Relaxed structures: P63/mmc MoTe2(0001) on Cmc21 Al4CO4(110)

9 cells of MoTe2(0001) on 2 of Al4CO4(110), with [2-1-10] along [1-10]; the film is strained by −1.5% and −3.6% in the plane and +2.1% along its normal. The learned potential PET-MAD placed the film on the substrate, for up to three pairs of terminations. DFT then relaxed up to 6 Å on each side of the interface, with the rest of the substrate held and the rest of the film rigid, and the same atoms of each slab alone.

The interface (64 Al, 16 C, 36 Mo, 64 O and 72 Te atoms), relaxed in r2SCAN+rVV10:
252
Lattice="-10.2521 0 0 -5.126 -9.0732 0 0 0 60.48" pbc="T T F"
O -9.778 -6.268 6.628
O -4.652 -6.268 6.628
Al -10.988 -7.149 7.451
Al -5.862 -7.149 7.451
Al -8.719 -5.441 7.652
Al -3.593 -5.441 7.652
O -10.612 -8.732 7.915
O -5.486 -8.732 7.915
C -12.26 -6.107 8.44
C -7.134 -6.107 8.44
O -9.672 -4.179 8.483
O -4.546 -4.179 8.483
O -7.185 -3.065 8.582
O -2.059 -3.065 8.582
Al -8.778 -2.738 9.029
Al -3.652 -2.738 9.029
Al -11.382 -4.448 9.056
Al -6.256 -4.448 9.056
Al -5.348 -0.024 9.591
Al -0.222 -0.024 9.591
Al -12.91 -7.204 9.88
Al -7.784 -7.204 9.88
O -12.122 -8.768 10.266
O -6.996 -8.768 10.266
O -9.516 -7.676 10.288
O -4.39 -7.676 10.288
C -9.52 -1.584 10.296
C -4.394 -1.584 10.296
O -11.156 -4.259 10.849
O -6.03 -4.259 10.849
Al -8.077 -0.731 11.265
Al -2.951 -0.731 11.265
Al -10.602 -2.643 11.439
Al -5.476 -2.643 11.439
O -12.916 -6.348 11.456
O -7.79 -6.348 11.456
Al -9.272 -7.18 12.038
Al -4.146 -7.18 12.038
O -6.955 -1.83 12.031
O -1.829 -1.83 12.031
Al -11.774 -5.276 12.222
Al -6.648 -5.276 12.222
O -13.774 -8.774 12.648
O -8.648 -8.774 12.648
C -10.342 -6.13 13.2
C -5.216 -6.13 13.2
O -10.336 -3.131 13.204
O -5.21 -3.131 13.204
O -7.719 -4.238 13.275
O -2.593 -4.238 13.275
Al -6.938 -2.641 13.62
Al -1.812 -2.641 13.62
Al -9.399 -4.546 13.836
Al -4.273 -4.546 13.836
Al -8.539 -0.009 14.416
Al -3.413 -0.009 14.416
Al -10.999 -7.178 14.632
Al -5.873 -7.178 14.632
O -10.218 -8.774 14.977
O -5.092 -8.774 14.977
O -12.728 -7.668 15.048
O -7.602 -7.668 15.048
C -7.595 -1.593 15.052
C -2.469 -1.593 15.052
O -9.29 -4.238 15.604
O -4.163 -4.238 15.604
Al -6.161 -0.736 16.019
Al -1.035 -0.736 16.019
O -10.983 -6.365 16.224
O -5.857 -6.365 16.224
Al -8.676 -2.641 16.198
Al -3.55 -2.641 16.198
Al -12.466 -7.178 16.806
Al -7.34 -7.178 16.806
O -10.159 -1.828 16.78
O -5.033 -1.828 16.78
Al -9.855 -5.273 16.985
Al -4.729 -5.273 16.985
O -11.852 -8.774 17.401
O -6.727 -8.774 17.401
C -13.547 -6.13 17.952
C -8.421 -6.13 17.952
O -10.924 -4.238 18.027
O -5.798 -4.238 18.027
O -8.414 -3.131 17.957
O -3.288 -3.131 17.957
Al -10.142 -2.641 18.373
Al -5.016 -2.641 18.373
Al -12.603 -4.546 18.588
Al -7.477 -4.546 18.588
Al -6.617 -0.009 19.168
Al -1.491 -0.009 19.168
Al -14.204 -7.178 19.384
Al -9.078 -7.178 19.384
O -13.423 -8.774 19.73
O -8.297 -8.774 19.73
O -10.806 -7.668 19.8
O -5.68 -7.668 19.8
C -10.8 -1.593 19.805
C -5.674 -1.593 19.805
O -12.487 -4.235 20.352
O -7.357 -4.237 20.352
Al -9.373 -0.733 20.778
Al -4.245 -0.735 20.779
O -9.052 -6.376 20.979
O -3.931 -6.37 20.977
Al -6.745 -2.642 20.963
Al -1.621 -2.641 20.963
O -8.23 -1.813 21.536
O -3.1 -1.807 21.544
Al -10.537 -7.179 21.561
Al -5.409 -7.176 21.565
Al -13.069 -5.257 21.731
Al -7.934 -5.263 21.728
O -15.097 -8.786 22.163
O -9.97 -8.785 22.16
C -11.634 -6.127 22.7
C -6.497 -6.113 22.709
O -9.027 -4.234 22.717
O -3.896 -4.22 22.729
O -11.629 -3.146 22.717
O -6.51 -3.143 22.721
Al -8.248 -2.671 23.103
Al -3.108 -2.656 23.119
Al -10.672 -4.576 23.392
Al -5.539 -4.556 23.413
Al -14.888 -8.978 23.96
Al -9.759 -8.976 23.954
Al -12.366 -7.266 23.983
Al -7.237 -7.253 23.985
O -11.465 -8.699 24.54
O -13.948 -7.606 24.462
O -8.82 -7.602 24.462
C -8.903 -1.584 24.542
O -6.33 -8.673 24.556
C -3.764 -1.559 24.552
O -10.509 -4.273 25.081
O -5.359 -4.245 25.101
Al -7.322 -0.906 25.306
Al -2.214 -0.841 25.353
Al -10.14 -2.682 25.533
Al -4.952 -2.668 25.588
O -6.257 -1.786 26.271
O -1.145 -1.782 26.253
Te -3.794 -3.178 28.539
Te -12.307 -6.222 28.575
Te -8.895 -6.221 28.581
Te -5.499 -6.216 28.57
Te -10.571 -3.239 28.639
Te -7.207 -3.243 28.616
Te -8.88 -0.177 28.575
Te -5.461 -0.128 28.626
Te -2.106 -0.126 28.599
Mo -12.325 -8.213 30.42
Mo -5.474 -8.225 30.394
Mo -10.594 -5.236 30.433
Mo -7.204 -5.227 30.441
Mo -3.777 -5.188 30.38
Mo -8.881 -2.173 30.43
Mo -5.485 -2.179 30.398
Mo -2.077 -2.171 30.372
Mo -8.898 -8.186 30.454
Te -12.337 -6.211 32.24
Te -5.463 -6.226 32.231
Te -10.621 -3.191 32.224
Te -3.771 -3.19 32.214
Te -8.903 -0.163 32.245
Te -5.49 -0.174 32.245
Te -2.052 -0.18 32.229
Te -8.9 -6.212 32.299
Te -7.179 -3.198 32.251
Te -12.319 -8.197 35.767
Te -8.902 -8.197 35.767
Te -5.484 -8.197 35.767
Te -10.61 -5.172 35.767
Te -7.193 -5.172 35.767
Te -3.776 -5.172 35.767
Te -8.902 -2.148 35.767
Te -5.484 -2.148 35.767
Te -2.067 -2.148 35.767
Mo -12.319 -6.191 37.598
Mo -8.902 -6.191 37.598
Mo -5.484 -6.191 37.598
Mo -10.61 -3.167 37.598
Mo -7.193 -3.167 37.598
Mo -3.776 -3.167 37.598
Mo -8.902 -0.142 37.598
Mo -5.484 -0.142 37.598
Mo -2.067 -0.142 37.598
Te -12.32 -8.196 39.43
Te -8.903 -8.196 39.43
Te -5.485 -8.196 39.43
Te -10.611 -5.172 39.43
Te -7.194 -5.172 39.43
Te -3.777 -5.172 39.43
Te -8.903 -2.148 39.43
Te -5.485 -2.148 39.43
Te -2.068 -2.148 39.43
Te -12.317 -6.191 43.039
Te -8.9 -6.191 43.039
Te -5.482 -6.191 43.039
Te -10.608 -3.167 43.039
Te -7.191 -3.167 43.039
Te -3.774 -3.167 43.039
Te -8.9 -0.142 43.039
Te -5.482 -0.142 43.039
Te -2.065 -0.142 43.039
Mo -12.317 -8.196 44.868
Mo -8.899 -8.196 44.868
Mo -5.482 -8.196 44.868
Mo -10.608 -5.172 44.868
Mo -7.191 -5.172 44.868
Mo -3.773 -5.172 44.868
Mo -8.899 -2.147 44.868
Mo -5.482 -2.147 44.868
Mo -2.064 -2.147 44.868
Te -12.315 -6.191 46.698
Te -8.897 -6.191 46.698
Te -5.48 -6.191 46.698
Te -10.606 -3.166 46.698
Te -7.189 -3.166 46.698
Te -3.771 -3.166 46.698
Te -8.897 -0.142 46.698
Te -5.48 -0.142 46.698
Te -2.063 -0.142 46.698
Te -12.306 -8.184 50.221
Te -8.889 -8.184 50.221
Te -5.472 -8.184 50.221
Te -10.598 -5.159 50.221
Te -7.18 -5.159 50.221
Te -3.763 -5.159 50.221
Te -8.889 -2.135 50.221
Te -5.472 -2.135 50.221
Te -2.054 -2.135 50.221
Mo -12.307 -6.176 52.05
Mo -8.89 -6.176 52.05
Mo -5.473 -6.176 52.05
Mo -10.599 -3.152 52.05
Mo -7.181 -3.152 52.05
Mo -3.764 -3.152 52.05
Mo -8.89 -0.128 52.05
Mo -5.473 -0.128 52.05
Mo -2.055 -0.128 52.05
Te -12.306 -8.184 53.874
Te -8.889 -8.184 53.874
Te -5.471 -8.184 53.874
Te -10.597 -5.16 53.874
Te -7.18 -5.16 53.874
Te -3.763 -5.16 53.874
Te -8.889 -2.135 53.874
Te -5.471 -2.135 53.874
Te -2.054 -2.135 53.874

The strained slab of P63/mmc MoTe2(0001) alone (36 Mo and 72 Te atoms), relaxed in r2SCAN+rVV10:
108
Lattice="-10.2521 0 0 -5.126 -9.0732 0 0 0 38.4" pbc="T T F"
Te -12.331 -6.192 6.561
Te -8.914 -6.191 6.561
Te -5.496 -6.192 6.561
Te -10.622 -3.167 6.562
Te -7.205 -3.167 6.562
Te -3.788 -3.167 6.561
Te -8.913 -0.143 6.561
Te -5.497 -0.143 6.562
Te -2.079 -0.143 6.561
Mo -12.334 -8.198 8.384
Mo -8.916 -8.198 8.384
Mo -5.499 -8.198 8.384
Mo -10.625 -5.174 8.384
Mo -7.208 -5.174 8.384
Mo -3.79 -5.174 8.384
Mo -8.916 -2.149 8.384
Mo -5.499 -2.15 8.384
Mo -2.082 -2.15 8.384
Te -12.333 -6.192 10.213
Te -8.916 -6.193 10.213
Te -5.498 -6.192 10.212
Te -10.625 -3.168 10.213
Te -7.207 -3.168 10.213
Te -3.79 -3.168 10.213
Te -8.916 -0.144 10.213
Te -5.498 -0.144 10.213
Te -2.081 -0.144 10.212
Te -12.327 -8.168 13.733
Te -8.909 -8.168 13.733
Te -5.492 -8.168 13.733
Te -10.618 -5.144 13.733
Te -7.201 -5.144 13.733
Te -3.783 -5.144 13.733
Te -8.909 -2.119 13.733
Te -5.492 -2.119 13.733
Te -2.075 -2.119 13.733
Mo -12.327 -6.162 15.563
Mo -8.909 -6.162 15.563
Mo -5.492 -6.162 15.563
Mo -10.618 -3.138 15.563
Mo -7.201 -3.138 15.563
Mo -3.783 -3.138 15.563
Mo -8.909 -0.114 15.563
Mo -5.492 -0.114 15.563
Mo -2.075 -0.114 15.563
Te -12.328 -8.168 17.395
Te -8.91 -8.168 17.395
Te -5.493 -8.168 17.395
Te -10.619 -5.143 17.395
Te -7.202 -5.143 17.395
Te -3.784 -5.143 17.395
Te -8.91 -2.119 17.395
Te -5.493 -2.119 17.395
Te -2.076 -2.119 17.395
Te -12.325 -6.162 21.004
Te -8.907 -6.162 21.004
Te -5.49 -6.162 21.004
Te -10.616 -3.138 21.004
Te -7.199 -3.138 21.004
Te -3.781 -3.138 21.004
Te -8.907 -0.114 21.004
Te -5.49 -0.114 21.004
Te -2.072 -0.114 21.004
Mo -12.324 -8.168 22.834
Mo -8.907 -8.168 22.834
Mo -5.489 -8.168 22.834
Mo -10.616 -5.143 22.834
Mo -7.198 -5.143 22.834
Mo -3.781 -5.143 22.834
Mo -8.907 -2.119 22.834
Mo -5.489 -2.119 22.834
Mo -2.072 -2.119 22.834
Te -12.322 -6.162 24.663
Te -8.905 -6.162 24.663
Te -5.488 -6.162 24.663
Te -10.614 -3.138 24.663
Te -7.196 -3.138 24.663
Te -3.779 -3.138 24.663
Te -8.905 -0.113 24.663
Te -5.488 -0.113 24.663
Te -2.07 -0.113 24.663
Te -12.314 -8.155 28.186
Te -8.897 -8.155 28.186
Te -5.479 -8.155 28.186
Te -10.605 -5.131 28.186
Te -7.188 -5.131 28.186
Te -3.771 -5.131 28.186
Te -8.897 -2.106 28.186
Te -5.479 -2.106 28.186
Te -2.062 -2.106 28.186
Mo -12.315 -6.148 30.015
Mo -8.898 -6.148 30.015
Mo -5.48 -6.148 30.015
Mo -10.606 -3.123 30.015
Mo -7.189 -3.123 30.015
Mo -3.772 -3.123 30.015
Mo -8.898 -0.099 30.015
Mo -5.48 -0.099 30.015
Mo -2.063 -0.099 30.015
Te -12.314 -8.155 31.839
Te -8.896 -8.155 31.839
Te -5.479 -8.155 31.839
Te -10.605 -5.131 31.839
Te -7.188 -5.131 31.839
Te -3.77 -5.131 31.839
Te -8.896 -2.106 31.839
Te -5.479 -2.106 31.839
Te -2.062 -2.106 31.839
